Relaxed point defects in Ba2SiTe2S2 (P21/m)

Each is one defect in a periodic cell, named by the atoms that it adds and removes. Nearby atoms may have rearranged, and its site needn't be the most stable one. Unless it was free, the lattice is the bulk crystal's, which may come from another functional.

La in place of one Ba atom (Ba15LaS16Si8Te16, charge +1), loosely relaxed in r2SCAN+rVV10:
56
Lattice="-4.33 6.9903 -8.684 -4.33 -6.9903 -8.684 -14.4462 0 0.0414" pbc="T T T"
S -9.347 0.097 -15.287
S -16.765 0.075 -15.139
Te -19.997 1.738 -14.079
Te -12.485 1.739 -13.957
Ba -18.8 -1.757 -13.477
Ba -11.497 -1.752 -13.517
Ba -15.828 1.744 -12.492
Ba -8.688 1.743 -12.503
Te -14.825 -1.749 -12.066
Te -7.639 -1.741 -12.093
S -17.914 -3.498 -10.758
S -10.731 -3.449 -10.83
S -17.92 -0.09 -10.835
S -10.732 -0.073 -10.837
S -17.92 3.59 -10.839
S -10.726 3.571 -10.841
Si -16.703 -1.774 -10.39
Si -9.516 -1.757 -10.408
Si -16.705 5.278 -10.398
Si -9.516 5.26 -10.407
Te -6.725 -5.249 -9.44
Te -14.045 1.738 -9.352
Te -6.785 1.737 -9.405
Te -14.176 -5.252 -9.342
Ba -12.951 -1.75 -9.07
Ba -5.726 -1.712 -9.13
Ba -5.727 5.221 -9.13
Ba -12.949 5.259 -9.072
La -17.47 -5.244 -8.284
Ba -10.143 -5.249 -8.217
Ba -17.404 1.746 -8.223
Ba -10.18 1.744 -8.233
Te -16.355 -1.865 -7.908
Te -9.094 -1.743 -7.933
Te -9.094 5.265 -7.932
Te -16.353 5.368 -7.92
Si -6.303 -5.244 -6.978
Si -13.653 -5.243 -6.894
Si -13.614 1.748 -6.881
Si -6.381 1.745 -6.93
S -5.023 -3.588 -6.598
S -12.441 -3.566 -6.45
S -12.405 0.059 -6.456
S -5.152 0.063 -6.514
S -12.407 3.44 -6.457
S -5.157 3.432 -6.511
Te -8.265 1.739 -5.266
Te -15.519 1.739 -5.241
Ba -14.472 -1.722 -4.792
Ba -7.166 -1.733 -4.835
Ba -11.525 1.744 -3.839
Ba -4.353 1.742 -3.841
Te -10.489 -1.722 -3.381
Te -3.308 -1.736 -3.407
S -13.59 0.009 -2.074
S -6.405 -0.045 -2.146

La in place of one Ba atom (Ba15LaS16Si8Te16, charge -1), relaxed in r2SCAN+rVV10:
56
Lattice="-4.33 6.9903 -8.684 -4.33 -6.9903 -8.684 -14.4462 0 0.0414" pbc="T T T"
S -16.876 0.114 -15.224
S -9.457 0.111 -15.045
Te -12.668 1.753 -13.97
Ba -18.737 -1.688 -13.461
Ba -11.605 -1.738 -13.533
Te -20.088 1.762 -13.301
La -8.607 1.745 -12.579
Ba -16.071 1.765 -12.599
Te -7.557 -1.703 -12.126
Te -14.861 -1.641 -12.084
S -10.583 0.026 -10.974
S -10.573 3.49 -10.979
S -10.688 -3.364 -10.913
S -17.89 -3.455 -10.756
S -17.942 -0.081 -10.76
S -17.94 3.603 -10.76
Si -9.442 -1.707 -10.491
Si -9.44 5.229 -10.495
Si -16.7 -1.752 -10.362
Si -16.699 5.275 -10.358
Te -13.762 -5.232 -9.801
Te -6.757 1.752 -9.518
Te -13.988 1.757 -9.391
Te -6.824 -5.23 -9.336
Ba -12.903 -1.753 -9.103
Ba -5.666 -1.792 -9.087
Ba -12.905 5.272 -9.105
Ba -5.661 5.312 -9.086
Ba -10.354 -5.23 -8.277
Ba -10.158 1.763 -8.258
Ba -17.401 1.763 -8.208
Ba -17.023 -5.231 -8.014
Te -9.118 -1.714 -7.998
Te -9.122 5.24 -8
Te -16.256 -1.715 -7.885
Te -16.255 5.239 -7.881
Si -13.897 -5.231 -7.096
Si -6.452 1.758 -6.994
Si -6.374 -5.231 -6.866
Si -13.58 1.76 -6.907
S -12.546 -3.582 -6.541
S -12.374 0.07 -6.476
S -5.215 0.077 -6.535
S -5.217 3.442 -6.533
S -12.378 3.453 -6.473
S -5.128 -3.581 -6.356
Te -15.473 1.752 -5.226
Te -8.275 1.757 -5.243
Ba -14.403 -1.779 -4.775
Ba -7.275 -1.733 -4.847
Ba -4.362 1.759 -3.881
Ba -11.544 1.758 -3.8
Te -10.538 -1.816 -3.404
Te -3.218 -1.744 -3.441
S -6.363 -0.11 -2.229
S -13.562 -0.014 -2.067

La in place of one Ba atom (Ba15LaS16Si8Te16, atomic moments summing to 0.4 μB), relaxed in r2SCAN+rVV10:
56
Lattice="-4.33 6.9903 -8.684 -4.33 -6.9903 -8.684 -14.4462 0 0.0414" pbc="T T T"
S -9.427 0.11 -15.317
S -16.766 0.071 -15.172
Te -20.006 1.732 -14.097
Te -12.496 1.739 -13.674
Ba -18.797 -1.764 -13.469
Ba -11.464 -1.731 -13.481
Ba -15.812 1.742 -12.521
Ba -8.78 1.744 -12.544
Te -14.849 -1.795 -12.099
Te -7.688 -1.708 -12.103
S -10.713 -3.469 -10.77
S -17.913 -0.085 -10.839
S -10.732 -0.089 -10.769
S -17.914 3.568 -10.844
S -10.729 3.573 -10.771
S -17.924 -3.489 -10.746
Si -16.702 -1.772 -10.39
Si -16.704 5.257 -10.393
Si -9.511 -1.771 -10.35
Si -9.511 5.259 -10.349
Te -6.618 -5.25 -9.65
Te -14.038 1.738 -9.399
Te -6.805 1.741 -9.409
Te -14.27 -5.254 -9.349
Ba -12.954 -1.779 -9.09
Ba -5.727 -1.736 -9.135
Ba -5.731 5.214 -9.138
Ba -12.955 5.26 -9.092
La -17.573 -5.25 -8.266
Ba -17.401 1.743 -8.21
Ba -10.181 1.745 -8.196
Ba -9.97 -5.243 -8.127
Te -16.384 -1.87 -7.896
Te -9.052 -1.76 -7.873
Te -9.051 5.25 -7.872
Te -16.383 5.361 -7.899
Si -6.451 -5.248 -7.03
Si -13.659 -5.249 -6.921
Si -13.647 1.742 -6.913
Si -6.379 1.741 -6.929
S -5.096 -3.614 -6.629
S -12.442 -3.574 -6.482
S -12.43 0.053 -6.486
S -5.156 0.056 -6.512
S -12.432 3.435 -6.486
S -5.16 3.43 -6.51
Te -15.501 1.74 -5.195
Te -8.236 1.739 -5.224
Ba -7.132 -1.774 -4.798
Ba -14.47 -1.737 -4.785
Ba -11.58 1.744 -3.855
Ba -4.349 1.743 -3.823
Te -3.362 -1.789 -3.421
Te -10.52 -1.703 -3.415
S -13.599 -0.019 -2.062
S -6.387 -0.036 -2.082

La in place of one Ba atom (Ba15LaS16Si8Te16, charge +2, atomic moments summing to 0.6 μB), loosely relaxed in r2SCAN+rVV10:
56
Lattice="-4.33 6.9903 -8.684 -4.33 -6.9903 -8.684 -14.4462 0 0.0414" pbc="T T T"
S -9.362 0.093 -15.295
S -16.787 0.075 -15.151
Te -20.038 1.74 -14.093
Te -12.487 1.741 -13.948
Ba -18.791 -1.762 -13.454
Ba -11.477 -1.755 -13.517
Ba -15.822 1.744 -12.493
Ba -8.71 1.741 -12.499
Te -14.804 -1.766 -12.058
Te -7.636 -1.75 -12.101
S -17.916 -3.5 -10.756
S -10.725 -3.45 -10.818
S -17.9 -0.095 -10.807
S -10.721 -0.07 -10.834
S -17.899 3.593 -10.81
S -10.717 3.566 -10.838
Si -16.689 -1.789 -10.399
Si -9.511 -1.757 -10.403
Si -16.689 5.29 -10.4
Si -9.512 5.259 -10.403
Te -6.726 -5.249 -9.451
Te -14.064 1.739 -9.351
Te -6.793 1.735 -9.423
Te -14.278 -5.25 -9.321
Ba -12.902 -1.721 -9.078
Ba -5.746 -1.703 -9.14
Ba -12.9 5.228 -9.08
Ba -5.744 5.216 -9.138
La -17.545 -5.244 -8.286
Ba -10.123 -5.249 -8.207
Ba -17.416 1.745 -8.216
Ba -10.167 1.743 -8.227
Te -16.296 -1.915 -7.917
Te -9.086 -1.741 -7.927
Te -9.088 5.264 -7.928
Te -16.288 5.418 -7.918
Si -6.32 -5.244 -6.98
Si -13.673 -5.243 -6.875
Si -13.623 1.747 -6.879
Si -6.376 1.745 -6.945
S -5.039 -3.585 -6.607
S -12.462 -3.566 -6.465
S -12.416 0.059 -6.459
S -5.147 0.061 -6.534
S -12.419 3.44 -6.458
S -5.152 3.434 -6.531
Te -15.544 1.743 -5.25
Te -8.245 1.739 -5.263
Ba -14.462 -1.717 -4.77
Ba -7.148 -1.728 -4.833
Ba -11.529 1.742 -3.863
Ba -4.38 1.741 -3.85
Te -10.472 -1.704 -3.373
Te -3.305 -1.727 -3.414
S -13.589 0.009 -2.07
S -6.4 -0.043 -2.133

La in place of one Ba atom (Ba15LaS16Si8Te16, charge -3), relaxed in r2SCAN+rVV10:
56
Lattice="-4.33 6.9903 -8.684 -4.33 -6.9903 -8.684 -14.4462 0 0.0414" pbc="T T T"
S -16.784 0.045 -15.16
S -9.473 0.085 -15.148
Te -12.577 1.609 -13.863
Te -19.828 1.789 -13.785
Ba -18.786 -1.769 -13.451
Ba -11.38 -1.837 -13.4
Te -7.604 -1.753 -12.733
La -8.708 1.54 -12.517
Ba -15.948 1.736 -12.494
Te -14.8 -1.689 -12.002
S -10.557 3.453 -10.919
S -17.918 -3.437 -10.781
S -17.952 -0.093 -10.791
S -10.471 -0.057 -10.821
S -17.903 3.587 -10.789
S -10.543 -3.368 -10.722
Si -16.711 -1.75 -10.35
Si -9.427 5.192 -10.44
Si -9.124 -1.751 -10.292
Si -16.656 5.256 -10.348
Te -6.746 1.795 -10.179
Te -13.962 -5.258 -9.42
Te -6.798 -5.211 -9.352
Te -14.049 1.741 -9.378
Ba -6.094 -1.648 -9.302
Ba -12.725 -1.703 -9.065
Ba -12.917 5.181 -9.102
Ba -5.701 5.225 -9.149
Ba -17.374 -5.197 -8.159
Ba -10.183 -5.221 -8.197
Ba -17.528 1.703 -8.204
Ba -9.793 1.677 -8.129
Te -16.208 -1.749 -7.894
Te -9.032 5.215 -7.944
Te -16.339 5.249 -7.849
Te -9.29 -1.788 -7.438
Si -6.761 1.688 -7.054
Si -13.693 -5.262 -6.908
Si -6.377 -5.224 -6.867
Si -13.587 1.755 -6.906
S -5.338 0.054 -6.672
S -5.354 3.34 -6.695
S -12.44 -3.598 -6.465
S -12.346 0.102 -6.468
S -12.379 3.443 -6.478
S -5.122 -3.605 -6.31
Te -15.502 1.696 -5.253
Ba -14.366 -1.728 -4.772
Ba -7.207 -1.702 -4.814
Te -8.25 1.808 -4.734
Ba -4.549 1.797 -4.008
Ba -11.506 1.773 -3.817
Te -3.278 -1.594 -3.484
Te -10.523 -1.779 -3.427
S -6.372 -0.138 -2.097
S -13.547 -0.041 -2.1

La in place of one Ba atom (Ba15LaS16Si8Te16, charge -2, atomic moments summing to 0.5 μB), relaxed in r2SCAN+rVV10:
56
Lattice="-4.33 6.9903 -8.684 -4.33 -6.9903 -8.684 -14.4462 0 0.0414" pbc="T T T"
S -16.773 0.051 -15.15
S -9.452 0.084 -15.098
Te -12.59 1.655 -13.886
Te -19.824 1.771 -13.784
Ba -18.774 -1.772 -13.458
Ba -11.445 -1.83 -13.436
Te -7.624 -1.757 -12.519
La -8.693 1.632 -12.502
Ba -15.94 1.734 -12.486
Te -14.809 -1.69 -12.015
S -10.571 3.456 -10.915
S -17.921 -3.439 -10.787
S -10.576 -3.373 -10.753
S -17.948 -0.092 -10.794
S -10.511 -0.031 -10.845
S -17.919 3.581 -10.798
Si -16.71 -1.753 -10.357
Si -9.428 5.19 -10.444
Si -16.683 5.252 -10.361
Si -9.24 -1.728 -10.348
Te -6.733 1.761 -10.139
Te -13.954 -5.253 -9.419
Te -14.043 1.736 -9.374
Te -6.774 -5.224 -9.341
Ba -5.952 -1.67 -9.252
Ba -12.792 -1.702 -9.071
Ba -12.894 5.179 -9.083
Ba -5.703 5.218 -9.142
Ba -17.358 -5.212 -8.163
Ba -10.19 -5.243 -8.209
Ba -17.516 1.715 -8.201
Ba -9.805 1.714 -8.124
Te -16.243 -1.753 -7.892
Te -16.32 5.249 -7.874
Te -9.039 5.225 -7.947
Te -9.203 -1.763 -7.647
Si -6.752 1.709 -7.05
Si -13.68 -5.256 -6.908
Si -6.36 -5.235 -6.856
Si -13.575 1.748 -6.905
S -5.341 0.065 -6.662
S -5.34 3.354 -6.666
S -12.43 -3.586 -6.462
S -12.342 0.086 -6.466
S -12.365 3.434 -6.468
S -5.118 -3.595 -6.323
Te -15.493 1.712 -5.251
Ba -14.388 -1.725 -4.782
Ba -7.223 -1.704 -4.819
Te -8.259 1.771 -4.746
Ba -4.541 1.755 -4.007
Ba -11.505 1.765 -3.809
Te -3.281 -1.658 -3.491
Te -10.508 -1.787 -3.387
S -6.37 -0.141 -2.113
S -13.561 -0.044 -2.108

La in place of one Ba atom (Ba15LaS16Si8Te16, charge +1), relaxed in HSE06:
56
Lattice="-4.33 6.9903 -8.684 -4.33 -6.9903 -8.684 -14.4462 0 0.0414" pbc="T T T"
S -9.339 0.102 -15.292
S -16.775 0.084 -15.135
Te -20.022 1.736 -14.127
Te -12.461 1.74 -13.982
Ba -18.799 -1.773 -13.475
Ba -11.483 -1.756 -13.511
Ba -15.83 1.747 -12.487
Ba -8.693 1.746 -12.511
Te -7.647 -1.739 -12.078
Te -14.834 -1.751 -12.042
S -10.719 -3.442 -10.833
S -17.911 -0.106 -10.84
S -10.722 -0.077 -10.842
S -17.909 3.605 -10.844
S -10.716 3.575 -10.846
S -17.902 -3.503 -10.747
Si -16.698 -1.782 -10.382
Si -9.51 -1.756 -10.407
Si -16.699 5.285 -10.385
Si -9.509 5.258 -10.407
Te -6.707 -5.247 -9.434
Te -6.788 1.739 -9.39
Te -14.217 -5.246 -9.324
Te -14.049 1.741 -9.335
Ba -12.943 -1.756 -9.069
Ba -5.716 -1.725 -9.125
Ba -5.718 5.223 -9.125
Ba -12.94 5.254 -9.07
La -17.476 -5.244 -8.289
Ba -10.135 -5.244 -8.222
Ba -17.421 1.748 -8.227
Ba -10.183 1.75 -8.237
Te -16.362 -1.906 -7.918
Te -9.094 -1.752 -7.95
Te -9.095 5.264 -7.949
Te -16.362 5.409 -7.92
Si -6.292 -5.243 -6.988
Si -13.664 -5.244 -6.897
Si -13.623 1.747 -6.88
Si -6.388 1.746 -6.932
S -5.014 -3.594 -6.603
S -12.413 0.067 -6.453
S -5.165 0.069 -6.511
S -12.417 3.433 -6.452
S -5.169 3.427 -6.508
S -12.451 -3.576 -6.448
Te -15.526 1.741 -5.262
Te -8.255 1.739 -5.276
Ba -14.471 -1.711 -4.792
Ba -7.151 -1.732 -4.828
Ba -11.526 1.748 -3.837
Ba -4.359 1.744 -3.846
Te -10.503 -1.72 -3.36
Te -3.316 -1.735 -3.394
S -6.394 -0.051 -2.148
S -13.576 0.012 -2.062

La in place of one Ba atom (Ba15LaS16Si8Te16, charge -1), relaxed in HSE06:
56
Lattice="-4.33 6.9903 -8.684 -4.33 -6.9903 -8.684 -14.4462 0 0.0414" pbc="T T T"
S -9.507 0.133 -15.369
S -16.795 0.083 -15.165
Te -20.05 1.728 -14.139
Ba -18.802 -1.743 -13.476
Ba -11.449 -1.69 -13.461
Te -12.54 1.739 -13.396
Ba -8.911 1.745 -12.611
Ba -15.782 1.737 -12.531
Te -14.834 -1.82 -12.066
Te -7.705 -1.653 -12.112
S -17.917 -3.458 -10.763
S -17.888 -0.085 -10.842
S -17.887 3.57 -10.845
S -10.675 -3.478 -10.733
S -10.731 -0.117 -10.72
S -10.728 3.601 -10.72
Si -16.685 -1.769 -10.39
Si -16.687 5.258 -10.39
Si -9.486 -1.779 -10.342
Si -9.486 5.266 -10.34
Te -6.461 -5.256 -9.896
Te -14.021 1.735 -9.378
Te -6.81 1.735 -9.389
Te -14.338 -5.252 -9.323
Ba -5.716 -1.73 -9.158
Ba -5.72 5.217 -9.158
Ba -12.961 -1.817 -9.077
Ba -12.962 5.305 -9.075
La -17.71 -5.252 -8.298
Ba -17.393 1.742 -8.207
Ba -10.172 1.741 -8.193
Ba -9.702 -5.25 -8.051
Te -16.394 -1.874 -7.913
Te -9.001 -1.75 -7.888
Te -9.005 5.245 -7.884
Te -16.392 5.371 -7.914
Si -6.616 -5.245 -7.133
Si -13.691 -5.249 -6.925
Si -13.65 1.74 -6.917
Si -6.38 1.74 -6.928
S -5.169 -3.635 -6.685
S -12.471 -3.586 -6.476
S -12.431 0.056 -6.482
S -5.161 0.059 -6.51
S -12.434 3.429 -6.482
S -5.168 3.426 -6.506
Te -15.476 1.74 -5.201
Te -8.233 1.729 -5.241
Ba -14.476 -1.753 -4.792
Ba -7.113 -1.813 -4.777
Ba -11.594 1.742 -3.842
Ba -4.338 1.737 -3.81
Te -3.377 -1.838 -3.429
Te -10.5 -1.673 -3.376
S -13.593 -0.047 -2.082
S -6.349 -0.028 -2.044

La in place of one Ba atom (Ba15LaS16Si8Te16, atomic moments summing to 0.5 μB), relaxed in HSE06:
56
Lattice="-4.33 6.9903 -8.684 -4.33 -6.9903 -8.684 -14.4462 0 0.0414" pbc="T T T"
S -9.455 0.118 -15.336
S -16.781 0.081 -15.16
Te -20.026 1.729 -14.13
Te -12.492 1.737 -13.643
Ba -18.804 -1.755 -13.479
Ba -11.458 -1.738 -13.472
Ba -8.818 1.743 -12.564
Ba -15.795 1.74 -12.518
Te -14.842 -1.798 -12.057
Te -7.69 -1.693 -12.094
S -17.922 -3.485 -10.759
S -10.695 -3.467 -10.761
S -17.904 -0.099 -10.841
S -10.734 -0.101 -10.763
S -17.903 3.583 -10.844
S -10.731 3.586 -10.764
Si -16.701 -1.782 -10.385
Si -9.5 -1.769 -10.358
Si -16.702 5.269 -10.386
Si -9.501 5.259 -10.358
Te -6.569 -5.254 -9.697
Te -14.051 1.733 -9.354
Te -6.805 1.736 -9.388
Te -14.291 -5.257 -9.324
Ba -12.962 -1.797 -9.075
Ba -5.721 -1.721 -9.142
Ba -5.726 5.208 -9.143
Ba -12.964 5.285 -9.074
La -17.612 -5.252 -8.284
Ba -17.417 1.742 -8.216
Ba -10.175 1.742 -8.204
Ba -9.874 -5.247 -8.112
Te -16.392 -1.89 -7.911
Te -9.032 -1.758 -7.904
Te -9.033 5.251 -7.902
Te -16.391 5.391 -7.913
Si -6.49 -5.247 -7.063
Si -13.673 -5.249 -6.919
Si -13.639 1.74 -6.899
Si -6.383 1.738 -6.927
S -5.122 -3.622 -6.649
S -12.457 -3.584 -6.472
S -12.428 0.055 -6.473
S -5.16 0.061 -6.504
S -12.432 3.429 -6.472
S -5.168 3.422 -6.502
Te -8.237 1.732 -5.25
Te -15.507 1.737 -5.236
Ba -7.124 -1.763 -4.789
Ba -14.476 -1.743 -4.794
Ba -11.573 1.74 -3.842
Ba -4.344 1.74 -3.816
Te -3.362 -1.798 -3.411
Te -10.511 -1.691 -3.372
S -13.597 -0.022 -2.073
S -6.371 -0.037 -2.073

La in place of one Ba atom (Ba15LaS16Si8Te16, charge +2, atomic moments summing to 0.6 μB), relaxed in HSE06:
56
Lattice="-4.33 6.9903 -8.684 -4.33 -6.9903 -8.684 -14.4462 0 0.0414" pbc="T T T"
S -9.357 0.106 -15.305
S -16.764 0.055 -15.09
Te -20.056 1.727 -14.111
Te -12.48 1.726 -13.951
Ba -18.799 -1.791 -13.45
Ba -11.433 -1.766 -13.511
Ba -8.698 1.732 -12.503
Ba -15.831 1.758 -12.48
Te -7.683 -1.769 -12.08
Te -14.796 -1.801 -12.007
S -17.902 -0.103 -10.857
S -10.685 3.561 -10.853
S -17.925 -3.492 -10.776
S -10.755 -3.448 -10.796
S -10.722 -0.072 -10.829
S -17.859 3.627 -10.712
Si -16.701 -1.789 -10.401
Si -9.531 -1.764 -10.386
Si -9.496 5.26 -10.414
Si -16.68 5.351 -10.436
Te -6.698 -5.228 -9.428
Te -6.769 1.742 -9.424
Te -14.054 1.771 -9.324
Te -14.448 -5.588 -9.229
Ba -5.76 5.22 -9.159
Ba -12.921 -1.667 -9.072
Ba -5.769 -1.692 -9.145
Ba -12.806 5.149 -9.068
La -17.64 -5.153 -8.297
Ba -10.117 -5.237 -8.191
Ba -17.407 1.637 -8.222
Ba -10.137 1.739 -8.227
Te -16.13 5.768 -7.995
Te -16.344 -1.959 -7.942
Te -9.101 -1.755 -7.929
Te -9.087 5.265 -7.95
Si -6.331 -5.241 -6.967
Si -6.344 1.76 -6.97
Si -13.615 1.75 -6.87
Si -13.695 -5.313 -6.833
S -5.069 -3.571 -6.584
S -5.103 3.434 -6.564
S -12.519 -3.598 -6.549
S -5.156 0.061 -6.53
S -12.418 0.06 -6.445
S -12.401 3.425 -6.436
Te -15.539 1.765 -5.284
Te -8.189 1.778 -5.284
Ba -14.474 -1.724 -4.784
Ba -7.149 -1.72 -4.822
Ba -11.516 1.757 -3.877
Ba -4.392 1.756 -3.856
Te -10.487 -1.705 -3.378
Te -3.321 -1.709 -3.421
S -13.604 0.032 -2.108
S -6.394 -0.048 -2.127
